Relaxed structures: Fm-3m SrTe(100) on Cmcm Ca3VN3(100)

5 cells of SrTe(100) on 2 of Ca3VN3(100), with [031] along [001]; the film is strained by −2.3% and −4.4% in the plane and +1.0% along its normal. The learned potential PET-MAD placed the film on the substrate, for up to three pairs of terminations. DFT then relaxed up to 6 Å on each side of the interface, with the rest of the substrate held and the rest of the film rigid, and the same atoms of each slab alone.

The interface (72 Ca, 72 N, 30 Sr, 30 Te and 24 V atoms), relaxed in r2SCAN+rVV10:
228
Lattice="10.0928 0 0 0 10.3174 0 0 0 57.6" pbc="T T F"
Ca 3.779 1.052 6.68
Ca 8.826 1.052 6.68
Ca 1.253 9.262 6.683
Ca 6.3 9.262 6.683
N 1.248 1.168 6.966
N 6.294 1.168 6.966
N 3.774 9.152 6.972
N 8.82 9.152 6.972
V 1.262 2.07 8.498
V 6.308 2.07 8.498
V 3.784 8.243 8.499
V 8.83 8.243 8.499
N 1.251 3.869 8.588
N 6.298 3.869 8.588
Ca 3.778 4.103 8.596
Ca 8.825 4.103 8.596
Ca 1.256 6.209 8.586
Ca 6.302 6.209 8.586
N 3.774 6.444 8.583
N 8.821 6.444 8.583
N 1.257 1.303 10.141
N 6.304 1.303 10.141
N 3.781 9.006 10.145
N 8.828 9.006 10.145
Ca 3.783 1.162 10.304
Ca 8.83 1.162 10.304
Ca 1.259 9.144 10.305
Ca 6.305 9.144 10.305
Ca 3.779 6.368 10.95
Ca 8.825 6.368 10.95
Ca 1.256 3.953 10.951
Ca 6.302 3.953 10.951
N 3.777 3.891 11.097
N 8.823 3.891 11.097
N 1.251 6.432 11.095
N 6.297 6.432 11.095
Ca 1.262 1.119 12.721
Ca 6.308 1.119 12.721
N 3.785 1.311 12.721
N 8.831 1.311 12.721
V 3.785 3.124 12.721
V 8.831 3.124 12.721
V 1.262 7.194 12.721
V 6.308 7.194 12.721
N 1.262 9.007 12.721
N 6.308 9.007 12.721
Ca 3.785 9.199 12.721
Ca 8.831 9.199 12.721
N 3.785 3.875 14.365
N 8.831 3.875 14.365
N 1.262 6.442 14.365
N 6.308 6.442 14.365
Ca 1.262 3.966 14.537
Ca 6.308 3.966 14.537
Ca 3.785 6.351 14.537
Ca 8.831 6.351 14.537
Ca 3.785 1.192 15.154
Ca 8.831 1.192 15.154
Ca 1.262 9.125 15.154
Ca 6.308 9.125 15.154
N 1.262 1.284 15.326
N 6.308 1.284 15.326
N 3.785 9.034 15.326
N 8.831 9.034 15.326
V 1.262 2.035 16.969
V 6.308 2.035 16.969
N 1.262 3.848 16.969
N 6.308 3.848 16.969
Ca 3.785 4.04 16.969
Ca 8.831 4.04 16.969
Ca 1.262 6.277 16.969
Ca 6.308 6.277 16.969
N 3.785 6.47 16.969
N 8.831 6.47 16.969
V 3.785 8.282 16.969
V 8.831 8.282 16.969
N 1.262 1.284 18.612
N 6.308 1.284 18.612
N 3.785 9.034 18.612
N 8.831 9.034 18.612
Ca 3.785 1.192 18.785
Ca 8.831 1.192 18.785
Ca 1.262 9.125 18.785
Ca 6.308 9.125 18.785
Ca 1.262 3.966 19.401
Ca 6.308 3.966 19.401
Ca 3.785 6.351 19.401
Ca 8.831 6.351 19.401
N 3.785 3.875 19.574
N 8.831 3.875 19.574
N 1.262 6.442 19.574
N 6.308 6.442 19.574
Ca 1.262 1.119 21.217
Ca 6.308 1.119 21.217
N 3.785 1.311 21.217
N 8.831 1.311 21.217
V 3.785 3.124 21.217
V 8.831 3.124 21.217
V 1.262 7.194 21.217
V 6.308 7.194 21.217
N 1.262 9.007 21.217
N 6.308 9.007 21.217
Ca 3.785 9.199 21.217
Ca 8.831 9.199 21.217
N 3.785 3.875 22.86
N 8.831 3.875 22.86
N 1.262 6.442 22.86
N 6.308 6.442 22.86
Ca 1.262 3.966 23.032
Ca 6.308 3.966 23.032
Ca 3.785 6.351 23.032
Ca 8.831 6.351 23.032
Ca 3.785 1.192 23.649
Ca 8.831 1.192 23.649
Ca 1.262 9.125 23.649
Ca 6.308 9.125 23.649
N 1.262 1.284 23.821
N 6.308 1.284 23.821
N 3.785 9.034 23.821
N 8.831 9.034 23.821
V 1.262 2.035 25.465
V 6.308 2.035 25.465
N 1.262 3.848 25.465
N 6.308 3.848 25.465
Ca 3.785 4.04 25.465
Ca 8.831 4.04 25.465
Ca 1.262 6.277 25.465
Ca 6.308 6.277 25.465
N 3.785 6.47 25.465
N 8.831 6.47 25.465
V 3.785 8.282 25.465
V 8.831 8.282 25.465
N 1.269 1.281 27.096
N 6.311 1.259 27.089
N 3.765 9.043 27.1
N 8.828 9.016 27.102
Ca 8.85 1.142 27.236
Ca 3.773 1.217 27.245
Ca 6.314 9.086 27.252
Ca 1.238 9.15 27.285
Ca 1.253 3.957 27.886
Ca 6.322 3.976 27.887
Ca 3.783 6.345 27.879
Ca 8.832 6.388 27.872
N 1.263 6.494 28.032
N 3.785 3.859 28.058
N 8.83 3.876 28.098
N 6.31 6.456 28.09
Ca 6.304 1.042 29.567
N 8.836 1.229 29.593
N 3.828 1.313 29.632
N 6.254 8.995 29.633
Ca 3.803 9.278 29.596
V 8.839 3.004 29.688
V 3.784 3.111 29.702
V 6.324 7.206 29.732
V 1.257 7.263 29.669
Ca 1.291 1.071 29.798
N 1.245 9.055 29.776
Ca 8.761 9.26 29.838
N 3.691 4.04 31.248
N 1.338 6.421 31.213
N 8.783 3.744 31.309
N 6.464 6.3 31.308
Ca 6.223 4.027 31.411
Ca 8.867 6.014 31.358
Ca 3.858 6.286 31.374
Ca 1.291 4.127 31.456
Sr 1.042 8.359 32.916
Te 8.046 9.501 33.345
Te 1.956 1.267 33.392
Sr 8.994 2.358 33.474
Sr 6.882 6.55 34.045
Sr 5 0.225 34.067
Te 10.05 5.427 34.244
Te 3.851 7.498 34.205
Te 6.069 3.285 34.337
Sr 3.065 4.232 34.268
Te 9.051 2.268 37.346
Sr 8.067 9.521 37.345
Te 4.997 0.211 37.364
Sr 1.923 1.183 37.374
Te 6.981 6.453 37.422
Te 0.937 8.464 37.437
Sr 6.053 3.316 37.545
Te 2.974 4.286 37.494
Sr 10.019 5.383 37.472
Sr 3.928 7.435 37.496
Sr 4.988 0.21 40.794
Te 1.96 1.242 40.794
Sr 9.025 2.274 40.794
Te 5.997 3.306 40.794
Sr 2.969 4.337 40.794
Te 10.034 5.369 40.794
Sr 7.006 6.401 40.794
Te 3.978 7.433 40.794
Sr 0.951 8.464 40.794
Te 8.016 9.496 40.794
Te 4.988 0.21 44.167
Sr 1.96 1.242 44.167
Te 9.025 2.274 44.167
Sr 5.997 3.306 44.167
Te 2.969 4.337 44.167
Sr 10.034 5.369 44.167
Te 7.006 6.401 44.167
Sr 3.978 7.433 44.167
Te 0.951 8.464 44.167
Sr 8.016 9.496 44.167
Sr 4.992 0.211 47.545
Te 1.965 1.244 47.497
Sr 9.03 2.275 47.545
Te 6.002 3.307 47.497
Sr 2.974 4.338 47.545
Te 10.039 5.371 47.497
Sr 7.011 6.402 47.545
Te 3.983 7.434 47.497
Sr 0.955 8.465 47.545
Te 8.02 9.498 47.497
Sr 1.967 1.243 50.777
Sr 6.004 3.306 50.777
Sr 10.041 5.37 50.777
Sr 3.985 7.433 50.777
Sr 8.022 9.497 50.777
Te 4.995 0.211 50.925
Te 9.032 2.275 50.925
Te 2.976 4.338 50.925
Te 7.013 6.402 50.925
Te 0.958 8.465 50.925

The strained slab of Fm-3m SrTe(100) alone (30 Sr and 30 Te atoms), relaxed in r2SCAN+rVV10:
60
Lattice="10.0928 0 0 0 10.3174 0 0 0 30.24" pbc="T T F"
Te 1.964 1.244 6.675
Te 6.001 3.306 6.678
Te 10.038 5.369 6.679
Te 3.983 7.433 6.675
Te 8.021 9.496 6.678
Sr 4.992 0.211 6.824
Sr 9.029 2.275 6.823
Sr 2.974 4.338 6.824
Sr 7.011 6.401 6.823
Sr 0.956 8.464 6.825
Te 4.989 0.211 10.103
Sr 1.962 1.243 10.051
Te 9.026 2.275 10.104
Sr 5.999 3.306 10.054
Te 2.971 4.338 10.103
Sr 10.036 5.369 10.054
Te 7.008 6.402 10.103
Sr 3.98 7.433 10.053
Te 0.952 8.466 10.104
Sr 8.017 9.496 10.051
Sr 4.986 0.211 13.434
Te 1.958 1.243 13.434
Sr 9.023 2.275 13.434
Te 5.995 3.307 13.434
Sr 2.967 4.338 13.434
Te 10.032 5.37 13.434
Sr 7.005 6.402 13.434
Te 3.977 7.434 13.434
Sr 0.949 8.465 13.434
Te 8.014 9.497 13.434
Te 4.986 0.211 16.807
Sr 1.958 1.243 16.807
Te 9.023 2.275 16.807
Sr 5.995 3.307 16.807
Te 2.967 4.338 16.807
Sr 10.032 5.37 16.807
Te 7.005 6.402 16.807
Sr 3.977 7.434 16.807
Te 0.949 8.465 16.807
Sr 8.014 9.497 16.807
Te 1.963 1.245 20.137
Te 6 3.308 20.137
Te 10.037 5.372 20.137
Te 3.982 7.435 20.137
Te 8.019 9.498 20.137
Sr 4.991 0.212 20.185
Sr 9.028 2.276 20.185
Sr 2.972 4.339 20.185
Sr 7.009 6.403 20.185
Sr 0.954 8.466 20.185
Sr 1.965 1.244 23.417
Sr 6.002 3.307 23.417
Sr 10.039 5.371 23.417
Sr 3.983 7.434 23.417
Sr 8.021 9.497 23.417
Te 4.993 0.212 23.565
Te 9.03 2.276 23.565
Te 2.974 4.339 23.565
Te 7.011 6.403 23.565
Te 0.956 8.466 23.565
